Relaxed structures from a DFT study of Ti substituting for Ni at the (101) twin boundary in MnP-type NiSi

They can include metastable forms and reference structures, such as a clean host or a free molecule. Learned potentials proposed many of the starting structures, and made any amorphous part.

A periodic cell (112 Ni and 112 Si atoms), relaxed in r2SCAN with the first 40 atoms held:
224
Lattice="6.6893 7.5588 0 -6.6893 7.5588 0 0 0 26.6576" pbc="T T T"
Si -4.18 5.128 0.208
Si 2.509 5.129 0.208
Si -0.836 4.463 0.3
Ni -2.244 6.385 0.345
Ni 0.572 6.385 0.345
Ni 4.445 6.385 0.345
Si -0.836 12.023 0.3
Ni 0.572 13.943 0.345
Ni -2.636 4.137 1.7
Ni 0.964 4.137 1.699
Ni -2.636 11.696 1.7
Ni 0.964 11.696 1.699
Si 0.841 1.821 1.822
Ni -4.182 7.773 1.778
Ni 2.507 7.773 1.778
Si -2.514 9.378 1.822
Si 0.841 9.38 1.822
Si 4.175 9.378 1.822
Ni -0.835 7.816 1.908
Ni 5.854 7.816 1.908
Ni -0.835 4.036 24.75
Ni -0.835 11.595 24.75
Si -2.514 5.599 24.836
Si 0.841 5.6 24.835
Si 4.175 5.599 24.836
Si 0.841 13.159 24.835
Ni 2.507 3.994 24.88
Ni 2.507 11.553 24.88
Ni -5.725 7.917 24.958
Ni -2.636 7.916 24.958
Ni 0.964 7.916 24.958
Ni 4.053 7.916 24.958
Ni -2.244 2.605 26.313
Ni 0.572 2.605 26.313
Ni -2.244 10.165 26.313
Ni 0.572 10.164 26.313
Si -0.836 8.243 26.357
Si 5.853 8.243 26.357
Si -4.18 8.908 26.449
Si 2.509 8.908 26.449
Si -2.502 6.307 2.585
Si 0.835 6.305 2.584
Si 4.178 6.307 2.584
Si 0.827 13.865 2.586
Si -0.831 4.376 3.198
Si -0.844 11.936 3.198
Si 2.508 4.412 3.319
Si 2.508 11.973 3.306
Si -4.183 8.865 3.827
Si 2.506 8.873 3.826
Si -0.837 1.312 3.881
Si -0.84 8.87 3.88
Ni -2.503 2.881 4.013
Ni 0.833 2.875 4.024
Ni -2.509 10.433 4.024
Ni 0.825 10.44 4.013
Ni -4.182 6.615 4.128
Ni -0.83 6.581 4.142
Ni 2.505 6.62 4.137
Ni -0.847 14.141 4.143
Ni 0.84 8.231 5.449
Ni 4.174 8.231 5.449
Ni -0.822 4.394 5.511
Ni 2.508 4.388 5.55
Ni -5.85 8.23 5.453
Ni -2.513 8.229 5.452
Ni 2.507 11.943 5.527
Ni -0.85 11.953 5.511
Si -2.502 5.963 5.681
Si 0.842 5.981 5.715
Si 4.174 5.981 5.713
Si 0.829 13.523 5.681
Si -2.502 2.881 6.278
Si 0.837 2.874 6.292
Si -2.513 10.432 6.292
Si 0.826 10.44 6.278
Si -4.182 8.522 7.029
Si -0.828 8.503 7.024
Si 2.507 8.52 7.013
Si 5.841 8.504 7.024
Si -4.185 5.428 7.624
Si -0.795 5.423 7.681
Si 2.506 5.423 7.667
Si -0.883 12.982 7.68
Ni -0.832 3.159 7.844
Ni -5.867 7.009 7.774
Ni -2.502 7.008 7.773
Ni -0.845 10.719 7.843
Ni 2.505 10.715 7.842
Ni 2.506 3.173 7.881
Ni 0.856 7.012 7.851
Ni 4.155 7.013 7.85
Ni -2.505 4.795 9.146
Ni 0.829 12.356 9.147
Ni 0.887 4.848 9.242
Ni 4.13 4.848 9.241
Ni -0.814 0.986 9.279
Ni -4.181 8.548 9.291
Ni -0.862 8.542 9.278
Ni 2.507 8.493 9.287
Si 0.832 10.062 9.408
Si 4.18 10.062 9.409
Si 0.842 2.574 9.473
Si -2.517 10.134 9.473
Si -5.86 7.011 10.024
Si -2.506 7.007 10.02
Si 0.991 6.98 10.197
Si 4.018 6.978 10.197
Si -4.184 5.137 10.689
Si -0.85 5.114 10.731
Si -0.824 12.675 10.737
Ni -2.585 3.583 11.372
Si 2.503 9.488 11.405
Ni 0.902 11.141 11.369
Si -0.863 2.06 11.474
Ni 0.83 3.648 11.468
Ni -4.178 7.292 11.548
Ni -0.862 7.308 11.543
Ni 5.866 7.313 11.542
Si -4.183 9.605 11.504
Si -0.817 9.615 11.472
Ni -2.505 11.208 11.468
Si 2.509 5.297 11.669
Si 1 7.152 12.801
Si 4.011 7.156 12.805
Ni -1.197 4.926 12.952
Ni -4.198 4.978 12.953
Si -5.837 6.827 13.045
Ni -0.457 12.496 12.959
Si -2.531 6.8 13.052
Si 0.852 2.677 13.484
Si -2.514 3.024 13.533
Si -2.523 10.232 13.481
Si 0.839 10.584 13.532
Ni -0.917 1.17 13.637
Ni -0.752 8.729 13.636
Ni 2.504 8.75 13.577
Ni 1.126 5 13.675
Ni 3.902 5 13.676
Ni -4.181 8.636 13.674
Ni -0.739 3.422 15.009
Ni -0.939 10.983 15.008
Ni 2.507 10.984 15.036
Ni 2.512 3.332 15.081
Si -0.773 5.707 15.125
Si -4.183 5.753 15.143
Ni 0.92 7.256 15.107
Ni 4.094 7.259 15.109
Si -0.905 13.268 15.13
Ni -5.909 7.309 15.2
Ni -2.455 7.308 15.2
Si 2.51 5.619 15.349
Si -0.873 1.228 15.881
Si -4.181 8.737 15.935
Si -0.8 8.787 15.88
Si 2.507 8.837 15.871
Si -2.474 3.174 16.545
Si 0.798 10.732 16.546
Si 0.853 3.116 16.624
Si -2.524 10.674 16.627
Si -2.492 6.215 17.174
Si 0.84 6.246 17.219
Si 4.176 6.247 17.221
Si 0.819 13.776 17.174
Ni 2.507 12.231 17.341
Ni 2.509 4.647 17.439
Ni -0.817 4.665 17.359
Ni 0.846 8.511 17.436
Ni 4.169 8.512 17.437
Ni -0.855 12.225 17.361
Ni 0.804 0.927 17.475
Ni -2.476 8.485 17.475
Ni -2.506 3.185 18.832
Ni -4.181 6.879 18.773
Ni -0.831 6.885 18.796
Ni 2.506 6.905 18.817
Ni 5.846 6.887 18.797
Ni 0.827 10.744 18.834
Ni 0.837 3.165 18.872
Ni -2.511 10.724 18.874
Si -0.849 1.589 19.021
Si -4.182 9.137 19.001
Si -0.827 9.146 19.022
Si 2.506 9.171 18.991
Si -0.833 4.682 19.631
Si -0.84 12.243 19.633
Si 2.508 12.247 19.611
Si 2.508 4.69 19.679
Si -5.854 6.62 20.356
Si -2.509 6.619 20.356
Si 0.83 6.614 20.373
Si 4.185 6.615 20.373
Si 0.839 2.147 20.981
Si -2.51 9.705 20.983
Si 0.832 9.718 20.958
Si 4.185 9.719 20.957
Ni -4.181 8.12 21.118
Ni 2.509 8.139 21.11
Ni -2.518 4.419 21.193
Ni 0.831 4.412 21.216
Ni -0.833 8.128 21.158
Ni 5.851 8.128 21.157
Ni -2.504 11.971 21.217
Ni 0.845 11.978 21.194
Ni -0.842 2.784 22.518
Ni -0.834 10.343 22.518
Ni -4.182 10.382 22.529
Ni 2.508 10.377 22.515
Ni -5.857 6.636 22.627
Ni -2.507 6.635 22.628
Ni 0.827 6.637 22.638
Ni 4.188 6.637 22.638
Si -4.182 5.071 22.825
Si -0.845 5.073 22.774
Si 2.507 5.075 22.833
Si -0.83 12.632 22.774
Si -4.181 8.176 23.343
Si 2.508 8.175 23.34
Si -0.837 8.142 23.465
Si 5.853 8.142 23.465
Si 0.83 2.521 24.072
Si -2.504 10.081 24.073
Si 0.834 10.078 24.072
Si 4.181 10.079 24.073

A periodic cell (111 Ni, 112 Si and 1 Ti atoms), relaxed in r2SCAN with the first 40 atoms held:
224
Lattice="6.6893 7.5588 0 -6.6893 7.5588 0 0 0 26.6576" pbc="T T T"
Si -4.18 5.128 0.208
Si 2.509 5.129 0.208
Si -0.836 4.463 0.3
Ni -2.244 6.385 0.345
Ni 0.572 6.385 0.345
Ni 4.445 6.385 0.345
Si -0.836 12.023 0.3
Ni 0.572 13.943 0.345
Ni -2.636 4.137 1.7
Ni 0.964 4.137 1.699
Ni -2.636 11.696 1.7
Ni 0.964 11.696 1.699
Si 0.841 1.821 1.822
Ni -4.182 7.773 1.778
Ni 2.507 7.773 1.778
Si -2.514 9.378 1.822
Si 0.841 9.38 1.822
Si 4.175 9.378 1.822
Ni -0.835 7.816 1.908
Ni 5.854 7.816 1.908
Ni -0.835 4.036 24.75
Ni -0.835 11.595 24.75
Si -2.514 5.599 24.836
Si 0.841 5.6 24.835
Si 4.175 5.599 24.836
Si 0.841 13.159 24.835
Ni 2.507 3.994 24.88
Ni 2.507 11.553 24.88
Ni -5.725 7.917 24.958
Ni -2.636 7.916 24.958
Ni 0.964 7.916 24.958
Ni 4.053 7.916 24.958
Ni -2.244 2.605 26.313
Ni 0.572 2.605 26.313
Ni -2.244 10.165 26.313
Ni 0.572 10.164 26.313
Si -0.836 8.243 26.357
Si 5.853 8.243 26.357
Si -4.18 8.908 26.449
Si 2.509 8.908 26.449
Si -2.509 6.305 2.583
Si 0.832 6.305 2.584
Si 4.184 6.305 2.582
Si 0.831 13.862 2.581
Si -0.837 4.371 3.186
Si -0.837 11.93 3.188
Si 2.511 4.41 3.313
Si 2.504 11.964 3.312
Si -4.18 8.864 3.819
Si 2.502 8.865 3.823
Si -0.831 1.31 3.877
Si -0.843 8.859 3.883
Ni -2.506 2.87 4.008
Ni 0.836 2.875 4.016
Ni -2.505 10.427 4.019
Ni 0.824 10.425 4.021
Ni -4.187 6.609 4.13
Ni -0.841 6.573 4.136
Ni 2.509 6.612 4.132
Ni -0.835 14.136 4.136
Ni -5.836 8.221 5.442
Ni -2.527 8.213 5.45
Ni 4.178 8.214 5.431
Ni -0.835 4.372 5.49
Ni 2.515 4.382 5.544
Ni 0.833 8.215 5.45
Ni -0.836 11.924 5.493
Ni 2.499 11.93 5.537
Si -2.514 5.951 5.682
Si 0.835 5.954 5.681
Si 4.189 5.959 5.689
Si 0.832 13.52 5.692
Si -2.51 2.857 6.266
Si 0.844 2.868 6.283
Si -2.509 10.416 6.284
Si 0.824 10.415 6.288
Si -4.191 8.497 7.036
Si -0.853 8.485 7.021
Si 2.518 8.479 7.003
Si 5.86 8.492 6.983
Si -0.849 5.404 7.619
Si -0.84 12.941 7.622
Si -4.203 5.402 7.654
Si 2.531 5.426 7.668
Ni -0.845 3.136 7.829
Ni -5.87 6.98 7.824
Ni -2.532 6.987 7.799
Ni 0.826 6.989 7.786
Ni 4.208 6.986 7.812
Ni 2.512 10.689 7.833
Ni 2.525 3.157 7.862
Ni -0.849 10.69 7.86
Ni -2.513 4.772 9.164
Ni 0.829 4.781 9.154
Ni 4.21 4.789 9.235
Ni 2.521 8.479 9.25
Ni 0.812 12.315 9.179
Ni -4.177 8.497 9.297
Ni -0.874 8.502 9.292
Ni 5.861 8.476 9.253
Si 0.835 2.498 9.396
Si 0.838 10.03 9.41
Si 4.184 10.041 9.414
Si -2.517 10.076 9.478
Si -6.024 6.956 10.139
Si -2.561 6.97 10.073
Si 0.839 7.005 10.05
Si 4.316 6.991 10.114
Si -4.177 5.046 10.734
Si -0.835 5.12 10.705
Si 2.467 5.078 10.747
Si -0.836 12.614 10.86
Si -0.797 1.901 11.364
Ni -2.413 3.541 11.404
Ni 0.763 3.562 11.38
Si 2.556 9.552 11.426
Ni 0.868 11.105 11.392
Ni 2.56 7.254 11.532
Si -4.237 9.565 11.487
Si -0.842 9.561 11.505
Ni -2.553 11.158 11.486
Ni -4.296 7.222 11.587
Ni -0.864 7.253 11.567
Si 4.388 7.006 12.815
Si -6.066 7.79 12.863
Ni -3.959 4.892 12.953
Ni 2.108 4.937 12.97
Ni -0.784 4.971 12.973
Si 0.847 6.864 13.023
Si -2.534 6.749 13.065
Ti 0.265 12.876 13.194
Si 0.888 10.214 13.439
Si -2.428 10.268 13.53
Si 0.826 3.036 13.568
Si -2.545 3.182 13.615
Ni 2.713 8.735 13.624
Ni 5.53 8.85 13.602
Ni -0.809 8.63 13.667
Ni -4.132 8.724 13.677
Ni 4.386 4.987 13.804
Ni 2.604 3.421 15.03
Ni -0.715 10.948 15.035
Ni 2.346 11.029 15.032
Ni -0.831 3.467 15.07
Si -4.246 5.783 15.092
Ni -5.975 7.289 15.138
Si 2.539 5.704 15.166
Si -0.826 5.777 15.153
Ni -2.53 7.332 15.209
Ni 0.902 7.327 15.194
Ni 4.223 7.264 15.157
Si -0.861 13.21 15.447
Si -0.879 1.315 15.893
Si -4.2 8.801 15.911
Si -0.809 8.782 15.923
Si 2.539 8.821 15.882
Si -2.562 3.216 16.552
Si 0.87 3.188 16.554
Si -2.44 10.708 16.599
Si 0.823 10.705 16.671
Si -2.512 6.241 17.174
Si 0.857 6.235 17.181
Si 4.173 6.264 17.261
Si 0.831 13.832 17.255
Ni 0.815 0.971 17.433
Ni -0.831 4.695 17.355
Ni 2.525 4.672 17.372
Ni 2.493 12.265 17.364
Ni -2.51 8.512 17.472
Ni 0.865 8.507 17.482
Ni 4.173 8.54 17.458
Ni -0.833 12.231 17.483
Ni -2.519 3.207 18.846
Ni 0.843 3.194 18.836
Ni -4.169 6.911 18.792
Ni -0.832 6.891 18.785
Ni 2.503 6.906 18.807
Ni 5.844 6.924 18.846
Ni -2.501 10.742 18.868
Ni 0.829 10.749 18.9
Si -0.84 1.624 19.009
Si -0.835 9.146 19.028
Si -4.184 9.172 19.002
Si 2.511 9.175 19.025
Si -0.833 4.693 19.624
Si 2.508 4.699 19.636
Si 2.511 12.272 19.634
Si -0.839 12.264 19.715
Si -5.847 6.634 20.375
Si -2.497 6.634 20.364
Si 0.828 6.626 20.369
Si 4.172 6.628 20.386
Si 0.84 2.167 20.956
Si -2.504 9.719 20.98
Si 0.833 9.718 20.997
Si 4.179 9.73 20.965
Ni -4.179 8.139 21.116
Ni 2.51 8.138 21.125
Ni -2.509 4.431 21.199
Ni 0.837 4.426 21.204
Ni -0.834 8.134 21.169
Ni 5.852 8.152 21.155
Ni -2.531 11.982 21.226
Ni 0.86 11.986 21.225
Ni -0.835 2.789 22.513
Ni 2.502 2.826 22.526
Ni -0.84 10.353 22.527
Ni 2.514 10.386 22.53
Ni -5.855 6.643 22.64
Ni -2.502 6.642 22.632
Ni 0.828 6.643 22.636
Ni 4.182 6.642 22.646
Si -4.173 5.081 22.836
Si -0.837 5.077 22.774
Si 2.5 5.08 22.837
Si -0.836 12.641 22.78
Si -4.181 8.181 23.343
Si 2.508 8.183 23.349
Si -0.838 8.146 23.471
Si 5.853 8.145 23.463
Si 0.831 2.521 24.074
Si -2.509 10.083 24.075
Si 0.833 10.083 24.074
Si 4.187 10.081 24.074

A periodic cell (112 Ni and 112 Si atoms), relaxed in r2SCAN with the first 40 atoms held:
224
Lattice="6.6893 7.5588 0 -6.6893 7.5588 0 0 0 26.6576" pbc="T T T"
Si -4.18 5.128 0.208
Si 2.509 5.129 0.208
Si -0.836 4.463 0.3
Ni -2.244 6.385 0.345
Ni 0.572 6.385 0.345
Ni 4.445 6.385 0.345
Si -0.836 12.023 0.3
Ni 0.572 13.943 0.345
Ni -2.636 4.137 1.7
Ni 0.964 4.137 1.699
Ni -2.636 11.696 1.7
Ni 0.964 11.696 1.699
Si 0.841 1.821 1.822
Ni -4.182 7.773 1.778
Ni 2.507 7.773 1.778
Si -2.514 9.378 1.822
Si 0.841 9.38 1.822
Si 4.175 9.378 1.822
Ni -0.835 7.816 1.908
Ni 5.854 7.816 1.908
Ni -0.835 4.036 24.75
Ni -0.835 11.595 24.75
Si -2.514 5.599 24.836
Si 0.841 5.6 24.835
Si 4.175 5.599 24.836
Si 0.841 13.159 24.835
Ni 2.507 3.994 24.88
Ni 2.507 11.553 24.88
Ni -5.725 7.917 24.958
Ni -2.636 7.916 24.958
Ni 0.964 7.916 24.958
Ni 4.053 7.916 24.958
Ni -2.244 2.605 26.313
Ni 0.572 2.605 26.313
Ni -2.244 10.165 26.313
Ni 0.572 10.164 26.313
Si -0.836 8.243 26.357
Si 5.853 8.243 26.357
Si -4.18 8.908 26.449
Si 2.509 8.908 26.449
Si -2.51 6.308 2.585
Si 0.836 6.307 2.585
Si 4.185 6.306 2.584
Si 0.828 13.864 2.585
Si -0.837 4.378 3.183
Si -0.837 11.935 3.198
Si 2.514 4.412 3.318
Si 2.502 11.971 3.318
Si -4.181 8.871 3.825
Si 2.506 8.871 3.825
Si -0.838 1.314 3.881
Si -0.838 8.864 3.883
Ni -2.507 2.88 4.013
Ni 0.831 2.881 4.013
Ni -2.501 10.434 4.024
Ni 0.826 10.434 4.024
Ni -4.19 6.617 4.136
Ni -0.836 6.579 4.133
Ni 2.514 6.617 4.136
Ni -0.839 14.144 4.144
Ni -5.847 8.232 5.449
Ni 4.173 8.232 5.448
Ni -0.835 4.384 5.484
Ni -2.516 8.229 5.453
Ni 0.845 8.229 5.453
Ni -0.835 11.947 5.51
Ni 2.524 4.396 5.55
Ni 2.493 11.955 5.55
Si -2.512 5.963 5.679
Si 0.841 5.963 5.681
Si 4.191 5.982 5.714
Si 0.827 13.542 5.713
Si -2.513 2.882 6.278
Si 0.839 2.881 6.278
Si -2.501 10.433 6.292
Si 0.827 10.432 6.292
Si -0.837 0.956 7.008
Si -4.191 8.509 7.029
Si -0.837 8.514 7.025
Si 2.518 8.509 7.029
Si -0.838 5.42 7.611
Si -4.229 5.429 7.692
Si 2.553 5.429 7.693
Si -0.838 12.975 7.655
Ni -0.838 3.153 7.837
Ni 2.515 3.162 7.848
Ni -2.52 7.007 7.772
Ni 0.843 7.007 7.773
Ni 2.499 10.721 7.848
Ni -5.88 7.012 7.851
Ni 4.204 7.013 7.851
Ni -0.838 10.728 7.877
Ni -2.512 4.796 9.145
Ni 0.839 4.796 9.146
Ni 4.238 4.848 9.242
Ni 0.78 12.407 9.243
Ni -4.156 8.545 9.279
Ni -0.836 8.546 9.29
Ni 2.483 8.544 9.279
Ni 5.853 8.493 9.286
Si 0.836 2.503 9.408
Si 4.179 10.061 9.407
Si -2.499 10.133 9.474
Si 0.826 10.133 9.474
Si -2.513 7.008 10.021
Si 0.838 7.008 10.023
Si -6.015 6.979 10.197
Si 4.341 6.98 10.198
Si -4.168 5.114 10.734
Si -0.838 5.137 10.688
Si 2.497 5.113 10.732
Si -0.839 1.927 11.404
Ni -2.438 3.582 11.369
Ni 0.761 3.582 11.371
Ni -4.163 7.311 11.54
Ni -0.839 7.291 11.549
Ni 2.488 7.31 11.54
Si -4.207 9.619 11.475
Si -0.838 9.603 11.504
Si 2.529 9.617 11.473
Ni -2.513 11.206 11.468
Ni 0.838 11.207 11.467
Si -0.835 12.856 11.665
Si -6.019 7.154 12.804
Si 4.346 7.153 12.802
Ni -3.808 4.932 12.956
Ni 2.144 4.929 12.953
Ni -0.843 4.979 12.953
Si -2.492 6.817 13.049
Si 0.817 6.809 13.048
Si -2.505 3.023 13.53
Si 0.833 3.025 13.533
Si -2.493 10.234 13.483
Si 0.822 10.233 13.481
Ni -0.836 1.191 13.576
Ni -4.263 8.729 13.637
Ni 2.59 8.728 13.636
Ni -0.835 8.636 13.674
Ni -2.22 12.56 13.674
Ni 0.554 12.559 13.675
Ni -0.837 3.426 15.034
Ni 2.608 3.422 15.01
Ni 2.409 10.982 15.009
Si -4.247 5.709 15.127
Si 2.573 5.708 15.124
Si -0.838 5.752 15.144
Ni -5.94 7.258 15.108
Ni 4.266 7.256 15.107
Ni -0.834 10.891 15.08
Ni -2.563 7.31 15.201
Ni 0.889 7.308 15.199
Si -0.835 13.177 15.349
Si -0.836 1.279 15.87
Si -0.835 8.738 15.934
Si -4.217 8.786 15.881
Si 2.545 8.785 15.88
Si -2.544 3.173 16.545
Si 0.87 3.173 16.545
Si -2.49 10.675 16.625
Si 0.82 10.674 16.626
Si -2.524 6.217 17.175
Si 0.852 6.215 17.173
Si 4.187 6.245 17.22
Si 0.831 13.806 17.22
Ni -0.837 4.671 17.341
Ni 0.823 0.953 17.437
Ni 2.527 4.665 17.358
Ni 4.194 8.511 17.436
Ni -0.834 12.206 17.44
Ni 2.491 12.226 17.359
Ni -2.537 8.486 17.475
Ni 0.866 8.484 17.474
Ni -2.515 3.185 18.833
Ni 0.837 3.185 18.832
Ni -4.187 6.89 18.792
Ni -0.836 6.876 18.777
Ni 2.513 6.888 18.791
Ni 5.852 6.902 18.822
Ni -2.506 10.724 18.872
Ni 0.834 10.724 18.873
Si -0.838 1.605 19.003
Si -0.837 9.13 19.015
Si -4.194 9.155 19.007
Si 2.519 9.153 19.008
Si -0.836 4.683 19.616
Si 2.511 4.688 19.626
Si 2.506 12.249 19.628
Si -0.836 12.241 19.683
Si -5.854 6.613 20.372
Si -2.503 6.621 20.356
Si 0.83 6.62 20.357
Si 4.18 6.613 20.372
Si 0.838 2.159 20.957
Si -2.504 9.705 20.981
Si 0.834 9.705 20.982
Si 4.18 9.718 20.958
Ni -4.184 8.127 21.115
Ni 2.513 8.126 21.116
Ni 5.854 8.138 21.149
Ni -2.51 4.419 21.193
Ni 0.839 4.419 21.194
Ni -0.835 8.123 21.162
Ni -2.524 11.971 21.216
Ni 0.852 11.971 21.217
Ni -0.837 2.783 22.51
Ni -0.837 10.345 22.523
Ni -4.186 10.379 22.523
Ni 2.512 10.379 22.524
Ni -5.857 6.637 22.637
Ni -2.503 6.635 22.628
Ni 0.83 6.635 22.628
Ni 4.183 6.636 22.637
Si -4.176 5.073 22.831
Si -0.837 5.072 22.769
Si 2.502 5.073 22.831
Si -0.837 12.633 22.776
Si -4.181 8.176 23.343
Si 2.508 8.176 23.343
Si -0.837 8.141 23.466
Si 5.853 8.141 23.46
Si 0.83 2.52 24.072
Si -2.508 10.08 24.073
Si 0.834 10.079 24.072
Si 4.185 10.079 24.072

A periodic cell (111 Ni, 112 Si and 1 Ti atoms), relaxed in r2SCAN with the first 40 atoms held:
224
Lattice="6.6893 7.5588 0 -6.6893 7.5588 0 0 0 26.6576" pbc="T T T"
Si -4.18 5.128 0.208
Si 2.509 5.129 0.208
Si -0.836 4.463 0.3
Ni -2.244 6.385 0.345
Ni 0.572 6.385 0.345
Ni 4.445 6.385 0.345
Si -0.836 12.023 0.3
Ni 0.572 13.943 0.345
Ni -2.636 4.137 1.7
Ni 0.964 4.137 1.699
Ni -2.636 11.696 1.7
Ni 0.964 11.696 1.699
Si 0.841 1.821 1.822
Ni -4.182 7.773 1.778
Ni 2.507 7.773 1.778
Si -2.514 9.378 1.822
Si 0.841 9.38 1.822
Si 4.175 9.378 1.822
Ni -0.835 7.816 1.908
Ni 5.854 7.816 1.908
Ni -0.835 4.036 24.75
Ni -0.835 11.595 24.75
Si -2.514 5.599 24.836
Si 0.841 5.6 24.835
Si 4.175 5.599 24.836
Si 0.841 13.159 24.835
Ni 2.507 3.994 24.88
Ni 2.507 11.553 24.88
Ni -5.725 7.917 24.958
Ni -2.636 7.916 24.958
Ni 0.964 7.916 24.958
Ni 4.053 7.916 24.958
Ni -2.244 2.605 26.313
Ni 0.572 2.605 26.313
Ni -2.244 10.165 26.313
Ni 0.572 10.164 26.313
Si -0.836 8.243 26.357
Si 5.853 8.243 26.357
Si -4.18 8.908 26.449
Si 2.509 8.908 26.449
Si -2.503 6.299 2.585
Si 0.831 6.295 2.581
Si 4.179 6.299 2.584
Si 0.832 13.858 2.587
Si -0.835 4.356 3.19
Si -0.84 11.917 3.187
Si 2.506 4.391 3.312
Si 2.51 11.952 3.312
Si -4.177 8.845 3.825
Si 2.504 8.85 3.823
Si -0.843 1.287 3.884
Si -0.834 8.85 3.881
Ni -2.505 2.848 4.026
Ni 0.831 2.845 4.017
Ni -2.507 10.406 4.026
Ni 0.83 10.415 4.017
Ni -4.176 6.592 4.133
Ni -0.828 6.557 4.135
Ni 2.498 6.593 4.129
Ni -0.843 14.115 4.137
Ni -5.849 8.172 5.432
Ni -2.494 8.18 5.446
Ni 0.842 8.186 5.442
Ni 4.157 8.181 5.446
Ni -0.822 4.328 5.494
Ni 2.497 4.325 5.537
Ni -0.844 11.893 5.493
Ni 2.518 11.891 5.537
Si -2.488 5.907 5.67
Si 0.836 5.926 5.702
Si 4.163 5.908 5.669
Si 0.836 13.47 5.676
Si 0.832 2.805 6.287
Si -2.512 10.381 6.295
Si 0.833 10.386 6.282
Si 4.188 10.382 6.295
Si -4.179 8.431 6.983
Si -0.814 8.446 7.021
Si 5.851 8.427 6.98
Si 2.486 8.452 7.025
Si -0.808 5.324 7.646
Si -4.179 5.366 7.636
Si -0.841 12.917 7.62
Si 2.477 5.331 7.659
Ni -5.856 6.923 7.804
Ni -2.477 6.927 7.756
Ni 4.147 6.927 7.756
Ni -0.824 3.065 7.86
Ni 2.493 3.067 7.864
Ni 0.833 6.922 7.851
Ni -0.83 10.654 7.854
Ni 2.499 10.657 7.859
Ni -2.517 4.681 9.165
Ni -4.148 8.342 9.218
Ni 5.821 8.343 9.219
Ni -2.496 12.24 9.164
Ni 0.833 12.281 9.184
Ni 0.836 4.68 9.297
Ni -0.804 8.444 9.292
Ni 2.478 8.445 9.292
Si 0.836 2.323 9.444
Si -2.503 9.978 9.439
Si 4.176 9.979 9.44
Si 0.835 10.017 9.463
Si -2.483 6.886 9.984
Si 4.157 6.887 9.984
Si -5.854 6.897 10.112
Si 0.835 6.94 10.161
Si -4.154 4.936 10.745
Si -0.864 12.496 10.746
Si -0.907 5.088 10.757
Si 2.581 5.09 10.757
Si -0.91 1.763 11.335
Si -4.107 9.32 11.333
Ni 0.835 11.066 11.439
Ni -2.393 3.494 11.51
Si -0.88 9.535 11.505
Si 2.55 9.536 11.506
Ni -2.626 11.053 11.508
Ni -4.033 7.103 11.607
Ni 5.705 7.104 11.609
Ni -0.985 7.225 11.635
Ni 2.656 7.225 11.635
Ti 0.839 3.47 11.654
Si -5.853 6.902 13.009
Si 0.836 6.915 13.027
Ni -0.596 12.518 12.99
Ni 2.266 12.519 12.99
Ni -0.6 5.058 13.064
Ni 2.272 5.059 13.063
Si -2.528 6.273 13.167
Si 4.199 6.275 13.167
Si -2.492 10.006 13.543
Si 4.163 10.003 13.543
Ni -0.486 1.342 13.583
Ni -4.532 8.901 13.582
Ni -0.563 8.762 13.679
Ni 2.234 8.761 13.68
Si 0.837 10.689 13.651
Si 0.836 3.295 14.058
Ni -0.967 11.036 15.04
Ni 2.64 11.036 15.042
Ni -1.096 3.544 15.07
Ni 2.767 3.545 15.072
Si -4.204 5.796 15.149
Ni -2.577 7.455 15.107
Ni 4.248 7.456 15.107
Si -0.89 5.859 15.204
Si 2.56 5.86 15.204
Ni -5.854 7.399 15.209
Ni 0.835 7.351 15.25
Si -0.815 13.354 15.15
Si -0.816 1.375 15.877
Si -4.2 8.933 15.876
Si -0.84 8.859 15.922
Si 2.512 8.858 15.922
Si 0.836 10.795 16.529
Si 0.835 3.328 16.565
Si -2.552 3.214 16.696
Si -2.463 10.773 16.696
Si -2.543 6.337 17.169
Si 0.836 6.308 17.231
Si 4.217 6.337 17.169
Si 0.836 13.92 17.204
Ni 0.836 1.086 17.448
Ni -4.217 4.768 17.363
Ni -0.869 4.781 17.384
Ni 2.542 4.781 17.383
Ni -0.799 12.326 17.364
Ni -2.529 8.578 17.472
Ni 0.835 8.596 17.477
Ni 4.205 8.578 17.472
Ni -4.19 6.97 18.793
Ni -0.849 6.955 18.804
Ni 2.52 6.958 18.799
Ni 5.861 6.966 18.798
Ni 0.834 10.801 18.842
Ni -2.525 3.248 18.903
Ni 0.834 3.26 18.853
Ni -2.494 10.807 18.902
Si -0.831 1.667 19.035
Si -4.188 9.234 19.022
Si -0.835 9.207 19.03
Si 2.505 9.215 19.016
Si -4.193 4.763 19.634
Si -0.844 4.752 19.649
Si 2.516 4.759 19.644
Si -0.823 12.315 19.639
Si -5.856 6.676 20.375
Si -2.515 6.67 20.371
Si 0.833 6.673 20.365
Si 4.192 6.671 20.372
Si 0.835 2.21 20.974
Si -2.504 9.755 20.99
Si 0.835 9.763 20.97
Si 4.179 9.755 20.991
Ni -4.183 8.18 21.12
Ni 2.508 8.171 21.119
Ni -2.524 4.463 21.212
Ni 0.842 4.47 21.205
Ni -0.834 8.171 21.16
Ni 5.857 8.179 21.162
Ni -2.505 12.022 21.212
Ni 0.843 12.023 21.207
Ni -0.837 2.812 22.524
Ni 2.507 2.847 22.53
Ni -0.834 10.367 22.524
Ni 2.504 10.402 22.53
Ni -5.859 6.663 22.641
Ni -2.507 6.661 22.637
Ni 0.83 6.66 22.637
Ni 4.187 6.662 22.637
Si -4.184 5.096 22.838
Si -0.839 5.097 22.78
Si 2.509 5.098 22.834
Si -0.835 12.655 22.783
Si -4.182 8.196 23.347
Si 2.507 8.192 23.345
Si -0.836 8.155 23.467
Si 5.853 8.159 23.469
Si 0.832 2.528 24.076
Si -2.505 10.087 24.076
Si 0.832 10.084 24.077
Si 4.182 10.088 24.076
